Relaxed crystal structures

Lu2Co15Zn2 (R-3m), relaxed in r2SCAN:
{"group": "R-3m", "cell": {"a": 8.294, "c": 12.049}, "sites": [["Lu", "6c", 0, 0, 0.3484], ["Zn", "6c", 0, 0, 0.1023], ["Co", "9d", 0.5, 0, 0.5], ["Co", "18f", 0.2907, 0, 0], ["Co", "18h", 0.4983, 0.5017, 0.1513]]}

Lu2Co15Ni2 (R-3m), relaxed in r2SCAN:
{"group": "R-3m", "cell": {"a": 8.216, "c": 12.021}, "sites": [["Lu", "6c", 0, 0, 0.3375], ["Ni", "6c", 0, 0, 0.0988], ["Co", "9d", 0.5, 0, 0.5], ["Co", "18f", 0.292, 0, 0], ["Co", "18h", 0.4997, 0.5003, 0.1547]]}

LuCo4B (Cmmm), no spin, relaxed in r2SCAN:
{"group": "Cmmm", "cell": {"a": 4.87, "b": 8.393, "c": 6.749}, "sites": [["Lu", "2a", 0, 0, 0], ["Lu", "2d", 0, 0, 0.5], ["Co", "4i", 0, 0.3461, 0], ["B", "4j", 0, 0.3265, 0.5], ["Co", "4l", 0, 0.5, 0.2941], ["Co", "8m", 0.25, 0.25, 0.2773]]}

LaCo4B (Cmmm), no spin, relaxed in r2SCAN:
{"group": "Cmmm", "cell": {"a": 5.078, "b": 8.745, "c": 6.746}, "sites": [["La", "2a", 0, 0, 0], ["La", "2d", 0, 0, 0.5], ["Co", "4i", 0, 0.3465, 0], ["B", "4j", 0, 0.3303, 0.5], ["Co", "4l", 0, 0.5, 0.2952], ["Co", "8m", 0.25, 0.25, 0.2847]]}

Lu2Co15Cu2 (R-3m), relaxed in r2SCAN:
{"group": "R-3m", "cell": {"a": 8.28, "c": 12.009}, "sites": [["Lu", "6c", 0, 0, 0.3386], ["Cu", "6c", 0, 0, 0.0986], ["Co", "9d", 0.5, 0, 0.5], ["Co", "18f", 0.293, 0, 0], ["Co", "18h", 0.4998, 0.5002, 0.1561]]}

Co3Pt4In (P4/mmm), relaxed in r2SCAN:
{"group": "P4/mmm", "cell": {"a": 5.594, "c": 3.702}, "sites": [["In", "1a", 0, 0, 0], ["Co", "1c", 0.5, 0.5, 0], ["Co", "2f", 0, 0.5, 0], ["Pt", "4k", 0.2589, 0.2589, 0.5]]}

Lu2Co15Cu2 (C2/m), relaxed in r2SCAN:
{"group": "C2/m", "cell": {"a": 9.353, "b": 8.392, "c": 6.129, "beta": 99.6}, "sites": [["Lu", "4i", 0.3445, 0, 0.6667], ["Co", "4i", 0.0969, 0, 0.9047], ["Co", "2c", 0, 0, 0.5], ["Co", "4e", 0.25, 0.25, 0], ["Co", "4g", 0, 0.2786, 0], ["Co", "8j", 0.1536, 0.1465, 0.3041], ["Cu", "4i", 0.6471, 0, 0.8465], ["Co", "8j", 0.405, 0.2556, 0.3444]]}

Lu2Co15Cu2 (C2/m), relaxed in r2SCAN:
{"group": "C2/m", "cell": {"a": 9.547, "b": 8.175, "c": 6.168, "beta": 100.71}, "sites": [["Lu", "4i", 0.3438, 0, 0.6592], ["Co", "4i", 0.0948, 0, 0.9101], ["Co", "2c", 0, 0, 0.5], ["Co", "4e", 0.25, 0.25, 0], ["Cu", "4g", 0, 0.2962, 0], ["Co", "8j", 0.1499, 0.1464, 0.3078], ["Co", "4i", 0.6572, 0, 0.8399], ["Co", "8j", 0.4069, 0.2514, 0.3421]]}
